Relaxed structures: InAs/In0.1875Ga0.8125Sb on GaSb(110)

Each layer is strained to the substrate's lattice, and an alloy is one quasirandom cell.

A superlattice of the two layers (As32Ga26In38Sb32), relaxed in r2SCAN:
128
Lattice="8.6394 0 0 0 12.218 0 0 0 34.8216" pbc="T T T"
As 2.161 4.486 0.996
As 6.478 4.486 0.996
As 2.159 10.595 0.993
As 6.481 10.595 0.993
In 4.32 12.123 1.046
In 0 6.008 1.068
In 4.32 6.01 1.075
In 0 12.12 1.07
As 0 1.425 3.212
As 4.32 1.42 3.201
In 2.161 2.941 3.15
In 6.478 2.941 3.15
As 0 7.535 3.209
As 4.32 7.537 3.213
In 2.16 9.054 3.152
In 6.479 9.054 3.152
As 2.161 4.476 5.307
As 6.479 4.476 5.307
In 0 5.999 5.349
In 4.32 5.998 5.349
As 2.16 10.588 5.307
As 6.48 10.588 5.307
In 0 12.108 5.349
In 4.32 12.109 5.35
As 0 1.43 7.483
As 4.32 1.424 7.496
In 2.161 2.948 7.463
In 6.478 2.948 7.463
As 0 7.539 7.487
As 4.32 7.54 7.482
In 2.16 9.061 7.462
In 6.479 9.061 7.462
As 2.161 4.483 9.612
As 6.479 4.483 9.612
In 0 6.003 9.631
In 4.32 6.004 9.622
As 2.159 10.592 9.614
As 6.48 10.592 9.614
In 0 12.115 9.625
In 4.32 12.116 9.653
As 0 1.439 11.761
As 4.32 1.435 11.807
In 2.161 2.956 11.764
In 6.479 2.956 11.764
As 0 7.526 11.785
As 4.32 7.536 11.765
In 2.158 9.052 11.757
In 6.482 9.052 11.757
As 2.167 4.478 13.923
As 6.473 4.478 13.923
In 0 5.996 13.942
In 4.32 5.998 13.905
As 2.16 10.606 13.889
As 6.48 10.606 13.889
In 0 12.111 13.894
In 4.32 12.111 13.957
As 0 1.454 16.009
As 0 7.607 16.037
As 4.32 7.576 16.011
In 2.174 9.097 16.041
In 6.465 9.097 16.041
In 2.182 2.919 16.051
In 6.457 2.919 16.051
As 4.32 1.366 16.162
In 0 0.111 18.256
Ga 4.32 0.09 18.282
In 0 6.228 18.26
In 4.32 6.221 18.251
Sb 2.158 4.507 18.36
Sb 6.482 4.507 18.36
Sb 2.244 10.7 18.361
Sb 6.396 10.7 18.361
Sb 4.32 1.594 20.509
Sb 0 1.669 20.586
Ga 2.18 3.142 20.605
Ga 6.46 3.142 20.605
Sb 0 7.803 20.576
Sb 4.32 7.776 20.583
Ga 2.175 9.299 20.601
Ga 6.464 9.299 20.601
Ga 0 0.113 22.701
Ga 4.32 0.114 22.702
Sb 2.173 4.701 22.748
Sb 6.466 4.701 22.748
Ga 0 6.224 22.701
Ga 4.32 6.222 22.7
Sb 2.161 10.831 22.748
Sb 6.478 10.831 22.748
Sb 0 1.671 24.815
Sb 0 7.803 24.827
Sb 4.32 7.777 24.819
Sb 4.32 1.592 24.898
Ga 2.179 3.14 24.897
Ga 6.46 3.14 24.897
Ga 2.176 9.296 24.9
Ga 6.464 9.296 24.9
In 0 0.119 27.132
Ga 4.32 0.097 27.11
In 0 6.23 27.129
In 4.32 6.224 27.137
Sb 2.243 10.705 27.148
Sb 6.397 10.705 27.148
Sb 2.158 4.508 27.152
Sb 6.482 4.508 27.152
Sb 4.32 1.58 29.328
Ga 2.182 3.132 29.405
Ga 6.458 3.132 29.405
Sb 0 7.822 29.418
Sb 4.32 7.784 29.449
Ga 2.179 9.31 29.408
Ga 6.461 9.31 29.408
Sb 0 1.664 29.453
Ga 4.32 0.119 31.525
Sb 2.167 4.705 31.549
Sb 6.473 4.705 31.549
Ga 0 6.232 31.521
Ga 0 0.121 31.572
Ga 4.32 6.231 31.563
Sb 2.16 10.824 31.581
Sb 6.479 10.824 31.581
Sb 0 1.661 33.699
Sb 4.32 1.662 33.661
Ga 2.159 3.183 33.735
Ga 6.481 3.183 33.735
Sb 0 7.746 33.679
Sb 4.32 7.759 33.699
Ga 2.157 9.274 33.743
Ga 6.483 9.275 33.743
